Relaxed surfaces of SrCaHf2O6 (Pmn21)

Miller indices refer to the conventional cell with roughly a = 8.0 Å, b = 5.8 Å, c = 5.6 Å. A slab's termination, or an adsorbate's site, needn't be the most stable one. Unless it was free, the lattice is the bulk crystal's, which may come from another functional.

A (100) slab (4 Ca, 8 Hf, 24 O and 4 Sr atoms), relaxed in r2SCAN+rVV10 with the first 14 atoms held:
40
Lattice="5.6493 0 0 0 5.7593 0 0 0 29.8723" pbc="T T F"
Hf 2.829 1.424 12.132
Hf 0.004 4.335 12.118
O 4.528 0.278 12.531
O 4.057 3.067 12.479
O 2.254 1.308 14.134
Ca 5.577 1.729 14.134
O 0.435 4.137 14.134
Sr 2.87 4.494 14.134
O 4.528 0.278 15.738
O 4.057 3.067 15.79
Hf 2.829 1.424 16.137
Hf 0.004 4.335 16.15
O 1.232 2.692 16.498
O 1.703 5.481 16.55
O 4.426 0.207 7.797
O 4.023 3.068 7.836
Hf 2.882 1.414 8.179
Hf 5.529 4.312 8.193
O 1.287 2.8 8.426
O 1.54 5.623 8.483
Ca 2.69 4.098 9.941
Sr 0.074 1.302 10.027
O 3.252 1.583 10.098
O 5.072 4.414 10.11
O 1.693 5.491 11.691
O 1.235 2.694 11.757
Sr 0.037 1.258 18.125
O 3.236 1.621 18.155
Ca 2.77 4.03 18.159
O 5.091 4.457 18.152
O 1.733 5.43 19.822
O 1.131 2.614 19.882
Hf 2.841 1.445 20.206
Hf 5.626 4.363 20.194
O 3.939 3.17 20.466
O 4.573 0.345 20.554
Ca 0.151 1.801 21.904
Sr 2.721 4.55 22.112
O 2.311 1.266 22.162
O 0.347 4.067 22.175

A (010) slab (4 Ca, 8 Hf, 24 O and 4 Sr atoms), relaxed in r2SCAN+rVV10:
40
Lattice="5.6493 0 0 0 8.0378 0 0 0 26.5442" pbc="T T F"
O 3.927 1.996 8.009
O 3.927 6.042 8.009
O 0.419 4.019 8.663
Ca 3.057 0 8.751
Sr 2.831 4.019 8.832
Hf 5.515 2.079 9.107
Hf 5.515 5.958 9.107
O 5.374 0 9.269
O 1.794 1.724 9.998
O 1.794 6.314 9.998
O 4.594 2.454 10.792
O 4.594 5.584 10.792
Sr 5.639 0 11.778
Hf 2.762 2.041 11.758
O 2.244 4.019 11.768
Hf 2.762 5.997 11.758
O 3.184 0 11.909
Ca 5.583 4.019 12.261
O 1.207 1.715 13.069
O 1.207 6.323 13.069
O 4.032 2.304 13.475
O 4.032 5.734 13.475
Ca 2.759 0 14.283
O 0.359 4.019 14.635
O 5.068 0 14.776
Hf 5.586 1.978 14.787
Sr 2.815 4.019 14.766
Hf 5.586 6.06 14.787
O 1.769 1.565 15.752
O 1.769 6.473 15.752
O 4.619 2.295 16.547
O 4.619 5.742 16.547
O 2.549 4.019 17.275
Hf 2.69 1.94 17.437
Hf 2.69 6.098 17.437
Sr 0.006 0 17.713
Ca 0.232 4.019 17.794
O 3.244 0 17.881
O 1.103 2.023 18.535
O 1.103 6.015 18.535

A (011) slab (6 Ca, 12 Hf, 36 O and 6 Sr atoms), relaxed in r2SCAN+rVV10 with the first 20 atoms held:
60
Lattice="8.0378 0 0 0 8.0675 0 0 0 26.1749" pbc="T T F"
Ca 0 3.162 11.733
Sr 0 7.196 11.897
O 1.603 1.391 12
O 6.434 1.391 12
O 2.364 4.763 11.99
O 5.674 4.763 11.99
Sr 4.019 2.913 12.142
Ca 4.019 6.782 12.139
O 4.019 0.645 13.504
O 0 4.49 13.689
O 1.655 7.008 13.744
O 6.382 7.008 13.744
Hf 2.016 0.964 13.996
Hf 6.022 0.964 13.996
Hf 2.003 4.976 14.018
Hf 6.035 4.976 14.018
O 4.019 5.419 14.187
O 0 1.125 14.442
O 2.415 2.972 14.406
O 5.622 2.972 14.406
Sr 0 3.362 7.935
O 1.632 5.37 7.942
O 6.406 5.37 7.942
O 2.403 0.952 7.969
O 5.635 0.952 7.969
Ca 0 6.884 8.149
Sr 4.019 7.066 8.106
Ca 4.019 2.598 8.23
O 4.019 4.647 9.441
O 0 0.48 9.697
O 1.564 3.047 9.746
O 6.474 3.047 9.746
Hf 2.053 5.044 9.924
Hf 5.984 5.044 9.924
Hf 1.992 1.009 9.958
Hf 6.046 1.009 9.958
O 4.019 1.475 10.2
O 0 5.364 10.255
O 2.46 7.069 10.276
O 5.578 7.069 10.276
Ca 0 7.206 15.83
O 2.283 0.557 16.012
O 5.755 0.557 16.012
O 1.574 5.347 16.044
O 6.463 5.347 16.044
Sr 0 3.012 16.074
Sr 4.019 6.877 16.252
Ca 4.019 2.867 16.387
O 0 0.788 17.633
O 1.945 2.935 17.688
O 6.093 2.935 17.688
O 4.019 4.819 17.669
Hf 2.027 0.862 17.931
Hf 6.011 0.862 17.931
Hf 1.922 5.006 17.959
Hf 6.116 5.006 17.959
O 4.019 1.15 18.121
O 2.199 6.965 18.346
O 5.839 6.965 18.346
O 0 4.891 18.494

A (001) slab (4 Ca, 8 Hf, 24 O and 4 Sr atoms), relaxed in r2SCAN+rVV10 with the first 16 atoms held:
40
Lattice="5.7593 0 0 0 8.0378 0 0 0 26.2274" pbc="T T F"
O 4.451 0 11.075
Ca 1.729 4.019 11.574
Sr 1.266 0 11.691
Hf 4.335 2.003 11.65
Hf 4.335 6.035 11.65
O 4.137 4.019 12.081
O 2.692 1.655 12.878
O 2.692 6.382 12.878
O 5.481 1.603 13.349
O 5.481 6.434 13.349
O 1.308 4.019 13.9
Ca 4.03 0 14.398
Hf 1.424 2.016 14.475
Sr 4.494 4.019 14.516
Hf 1.424 6.022 14.475
O 1.622 0 14.906
O 5.266 1.831 8.02
O 5.266 6.207 8.02
O 1.578 4.019 8.321
Sr 4.175 4.019 8.517
Ca 4.114 0 8.805
O 1.725 0 8.887
Hf 1.218 2.051 8.895
Hf 1.218 5.987 8.895
O 3.088 2.285 10.012
O 3.088 5.753 10.012
O 0.386 2.348 10.649
O 0.386 5.69 10.649
O 3.225 2.222 15.557
O 3.225 5.816 15.557
O 0.267 2.294 16.159
O 0.267 5.743 16.159
Hf 4.099 2.079 17.302
Hf 4.099 5.959 17.302
Sr 1.304 0 17.391
O 4.49 0 17.353
Ca 1.224 4.019 17.564
O 4.624 4.019 17.798
O 2.403 2.078 18.21
O 2.403 5.959 18.21

A (100) slab (8 Ca, 16 Hf, 48 O and 8 Sr atoms), relaxed in r2SCAN+rVV10:
80
Lattice="5.6493 0 0 0 11.5186 0 0 0 31.4757" pbc="T T F"
O 3.122 7.515 7.679
O 5.196 9.843 7.715
Sr 5.563 7.407 7.846
Ca 2.982 9.712 8.002
O 1.366 5.659 9.185
O 1.815 11.278 9.242
O 1.23 2.687 9.35
Hf 2.766 7.094 9.596
O 1.274 8.532 9.551
Hf 0.056 10.246 9.581
Hf 0.073 4.253 9.831
Hf 2.732 1.487 9.863
O 4.394 5.879 9.978
O 4.121 8.754 10.014
O 4.41 0.225 10.12
O 4.101 2.992 10.094
Ca 5.589 7.561 11.559
Sr 2.891 10.154 11.641
O 2.209 1.324 11.737
Ca 5.504 1.636 11.727
O 0.5 4.136 11.719
Sr 2.941 4.511 11.742
O 2.269 7.017 11.713
O 0.42 10.009 11.71
O 4.496 0.263 13.345
O 4.107 3.034 13.333
O 4.549 6.013 13.279
O 4.09 8.806 13.357
Hf 2.845 7.174 13.671
Hf 0.02 10.094 13.692
Hf 2.841 1.417 13.784
Hf 0.019 4.333 13.783
O 1.266 2.714 14.119
O 1.282 8.483 14.07
O 1.717 5.482 14.155
O 1.68 11.278 14.161
O 5.077 4.446 15.736
Sr 0.068 7.034 15.703
O 3.289 7.385 15.721
Ca 2.751 9.793 15.688
O 5.077 10.206 15.74
Sr 0.068 1.275 15.773
O 3.289 1.626 15.755
Ca 2.751 4.034 15.787
O 1.68 5.518 17.314
O 1.717 11.242 17.321
O 1.282 2.724 17.406
O 1.266 8.473 17.357
Hf 2.841 7.176 17.692
Hf 0.019 10.092 17.693
Hf 2.845 1.415 17.805
Hf 0.02 4.335 17.783
O 4.09 3.047 18.119
O 4.496 6.022 18.13
O 4.107 8.793 18.143
O 4.549 0.254 18.197
O 2.209 7.083 19.739
Ca 5.504 7.396 19.749
Sr 2.941 10.271 19.733
O 2.269 1.258 19.762
O 0.42 4.25 19.765
Sr 2.891 4.395 19.834
O 0.5 9.896 19.757
Ca 5.589 1.801 19.917
O 4.41 5.984 21.355
O 4.101 8.751 21.382
O 4.394 0.12 21.498
O 4.121 2.995 21.462
Hf 2.732 7.247 21.612
Hf 0.073 10.013 21.645
Hf 2.766 1.334 21.879
O 1.274 2.773 21.925
Hf 0.056 4.487 21.894
O 1.23 8.446 22.126
O 1.815 5.519 22.234
O 1.366 11.418 22.29
Ca 2.982 3.952 23.474
Sr 5.563 1.648 23.629
O 3.122 1.756 23.796
O 5.196 4.084 23.761
